Relaxed structures: Pm-3m TiRu(110) on I-43d Bi4Si3O12(110)

6 cells of TiRu(110) on 1 of Bi4Si3O12(110), with [2-2-1] along [1-1-1]; the film is strained by −3.5% and −3.5% in the plane and +2.7% along its normal. The learned potential PET-MAD placed the film on the substrate, for up to three pairs of terminations. DFT then relaxed up to 6 Å on each side of the interface, with the rest of the substrate held and the rest of the film rigid, and the same atoms of each slab alone.

The interface (20 Bi, 60 O, 36 Ru, 15 Si and 36 Ti atoms), relaxed in r2SCAN+rVV10:
167
Lattice="8.8671 0 0 -2.9557 8.3599 0 0 0 44.8" pbc="T T F"
O -1.236 4.658 6.852
Bi 5.412 4.82 7.567
O 4.098 3.221 7.811
O -0.188 2.297 7.995
Si -0.736 3.811 8.126
Bi 0.673 7.048 8.468
O 4.181 0.701 8.719
O 6.651 3.698 8.891
O 4.493 8.1 8.966
Si 3.809 2.229 9.066
O 0.283 4.697 9.073
Bi 0.358 1.004 9.514
O 2.231 2.367 9.503
O 2.39 6.398 9.495
O 4.858 5.55 9.648
Si 3.929 6.907 9.871
O -0.508 7.369 10.186
O 4.603 2.641 10.452
Bi 1.614 4.24 10.753
Bi 6.086 4.132 11.038
O 0.068 2.558 11.252
O 3.819 7.352 11.435
Si -0.735 6.8 11.705
O 0.095 5.418 11.944
O 6.554 6.495 11.911
Bi 4.887 0.674 11.971
O 6.561 2.07 12.243
O 4.516 4.595 12.495
Si -0.73 2.074 12.632
O -0.198 7.901 12.784
O -0.198 0.612 13.049
O 3.863 2.047 13.33
O 2.121 4.018 13.299
Bi 4.912 6.947 13.26
Si 3.695 3.657 13.528
O 2.758 8.207 13.844
O -0.571 3.067 13.918
Bi 1.957 0.736 14.433
Bi 0.479 4.916 14.433
O -2.049 7.246 14.947
O 4.236 4.027 15.021
Si 2.217 7.837 15.338
O 2.385 6.227 15.536
Bi 6.39 2.767 15.605
O 0.643 8.198 15.566
O -1.676 4.792 15.816
O 1.28 3.721 16.081
Si -2.217 6.27 16.243
O 6.037 0.357 16.404
O 5.076 6.287 16.669
O 1.604 1.249 16.919
O 8.032 2.234 16.95
Bi 3.434 4.857 16.88
Si 0.739 2.612 17.148
O 5.34 3.246 17.464
O -1.352 6.754 17.538
Bi 2.997 0 18.053
Bi 7.431 0 18.053
O 0.907 3.246 18.641
O 3.081 6.754 18.567
Si 5.172 2.612 18.958
O 6.037 1.249 19.186
O 3.599 2.234 19.156
Bi -0.999 4.857 19.226
O 0.643 6.287 19.436
O 1.388 0.391 19.48
Si 2.214 6.299 19.872
O 5.658 3.715 20.058
O 2.815 4.867 20.387
Bi 1.935 2.82 20.503
O -1.99 6.225 20.563
O 5.027 7.95 20.598
Si -2.199 7.85 20.683
O 2.184 7.436 21.033
O -0.003 4.312 21.153
Bi 6.521 0.765 21.637
Bi 5.035 4.845 21.796
O -0.41 1.87 21.892
O -1.381 8.356 21.996
Si -0.613 3.394 22.368
O 6.68 3.665 22.645
Bi 0.379 7.272 22.608
O 3.704 3.376 22.766
O 3.786 7.534 23.19
O 4.094 0.855 23.441
O 0.338 3.654 23.697
Si 3.916 2.363 24.009
Bi -1.753 5.708 24.537
Bi 0.311 0.457 24.563
O 1.513 6.705 24.605
Si 3.014 7.323 24.561
O 2.629 2.393 25.133
O 5.072 2.981 25.064
Ti 0.919 3.504 25.447
O 6.07 0.362 25.473
O 3.933 6.299 25.503
Ti 0.464 6.513 26.441
Ti 6.322 2.279 26.487
Ti 5.254 5.1 26.546
Ti 2.374 1.024 26.776
Ru -0.111 1.696 26.911
Ru 3.832 3.022 26.913
Ru -1.063 4.443 26.871
Ru -2.035 7.28 26.862
Ti 4.373 7.863 26.858
Ru 4.696 0.205 27.084
Ru 2.649 5.684 27.114
Ti 0.403 0.261 29.049
Ti 4.348 1.654 29.003
Ti -0.588 3.048 28.99
Ru 5.811 3.722 28.992
Ti 3.33 4.412 28.996
Ti -1.568 5.808 28.953
Ru 4.84 6.51 29.029
Ti 2.33 7.183 29.042
Ru 6.809 0.942 29.051
Ru 1.879 2.345 29.052
Ru 0.837 5.104 29.122
Ru -0.143 7.901 29.076
Ti 2.359 0.948 31.224
Ti 6.291 2.343 31.225
Ti 1.361 3.732 31.234
Ti 5.309 5.121 31.211
Ti 0.364 6.505 31.219
Ti 4.316 7.91 31.242
Ru 4.812 0.247 31.274
Ru -0.117 1.644 31.268
Ru 3.833 3.036 31.27
Ru -1.122 4.417 31.27
Ru 2.85 5.82 31.28
Ru -2.096 7.207 31.267
Ti 0.375 0.244 33.482
Ru 6.778 0.942 33.457
Ti 4.316 1.637 33.482
Ru 1.852 2.336 33.457
Ti -0.611 3.03 33.482
Ru 5.793 3.729 33.457
Ti 3.33 4.424 33.482
Ru 0.867 5.122 33.457
Ti -1.596 5.817 33.482
Ru 4.808 6.516 33.457
Ti 2.345 7.21 33.482
Ru -0.119 7.909 33.457
Ru 4.806 0.246 35.672
Ti 2.344 0.944 35.736
Ru -0.12 1.639 35.672
Ti 6.285 2.338 35.736
Ru 3.821 3.033 35.672
Ti 1.358 3.731 35.736
Ru -1.105 4.426 35.672
Ti 5.299 5.124 35.736
Ru 2.836 5.819 35.672
Ti 0.373 6.518 35.736
Ru -2.09 7.213 35.672
Ti 4.314 7.911 35.736
Ru 6.773 0.947 37.77
Ru 1.847 2.341 37.77
Ru 5.788 3.734 37.77
Ru 0.862 5.127 37.77
Ru 4.803 6.521 37.77
Ru -0.124 7.914 37.77
Ti 0.374 0.25 37.957
Ti 4.315 1.644 37.957
Ti -0.611 3.037 37.957
Ti 3.329 4.43 37.957
Ti -1.597 5.824 37.957
Ti 2.344 7.217 37.957

The strained slab of Pm-3m TiRu(110) alone (36 Ru and 36 Ti atoms), relaxed in r2SCAN+rVV10:
72
Lattice="8.8671 0 0 -2.9557 8.3599 0 0 0 25.6" pbc="T T F"
Ti 2.337 0.944 7.159
Ti 6.278 2.338 7.159
Ti 1.352 3.731 7.159
Ti 5.293 5.124 7.159
Ti 0.366 6.518 7.159
Ti 4.307 7.911 7.159
Ru 4.8 0.247 7.369
Ru -0.127 1.641 7.369
Ru 3.814 3.034 7.369
Ru -1.112 4.427 7.369
Ru 2.829 5.821 7.369
Ru -2.097 7.214 7.369
Ti 0.366 0.247 9.428
Ti 4.307 1.641 9.428
Ti -0.619 3.034 9.428
Ti 3.322 4.428 9.428
Ti -1.604 5.821 9.428
Ti 2.337 7.214 9.428
Ru 6.77 0.944 9.479
Ru 1.844 2.337 9.479
Ru 5.785 3.731 9.479
Ru 0.859 5.124 9.479
Ru 4.8 6.518 9.479
Ru -0.126 7.911 9.479
Ru 4.8 0.248 11.692
Ti 2.336 0.945 11.67
Ru -0.127 1.641 11.692
Ti 6.277 2.338 11.67
Ru 3.814 3.034 11.692
Ti 1.351 3.731 11.67
Ru -1.112 4.428 11.692
Ti 5.292 5.124 11.67
Ru 2.829 5.821 11.692
Ti 0.366 6.518 11.67
Ru -2.097 7.214 11.692
Ti 4.307 7.911 11.67
Ti 0.366 0.247 13.912
Ru 6.77 0.946 13.886
Ti 4.307 1.64 13.912
Ru 1.843 2.339 13.886
Ti -0.619 3.034 13.912
Ru 5.784 3.732 13.886
Ti 3.322 4.427 13.912
Ru 0.858 5.125 13.886
Ti -1.604 5.82 13.912
Ru 4.799 6.519 13.886
Ti 2.337 7.214 13.912
Ru -0.127 7.912 13.886
Ru 4.798 0.249 16.101
Ru -0.128 1.642 16.101
Ru 3.813 3.036 16.101
Ru -1.113 4.429 16.101
Ru 2.828 5.822 16.101
Ru -2.099 7.216 16.101
Ti 2.335 0.948 16.166
Ti 6.276 2.341 16.166
Ti 1.35 3.734 16.166
Ti 5.291 5.128 16.166
Ti 0.365 6.521 16.166
Ti 4.306 7.914 16.166
Ru 6.765 0.95 18.199
Ru 1.839 2.344 18.199
Ru 5.779 3.737 18.199
Ru 0.853 5.13 18.199
Ru 4.794 6.524 18.199
Ru -0.132 7.917 18.199
Ti 0.365 0.254 18.386
Ti 4.306 1.647 18.386
Ti -0.62 3.04 18.386
Ti 3.321 4.434 18.386
Ti -1.605 5.827 18.386
Ti 2.336 7.22 18.386
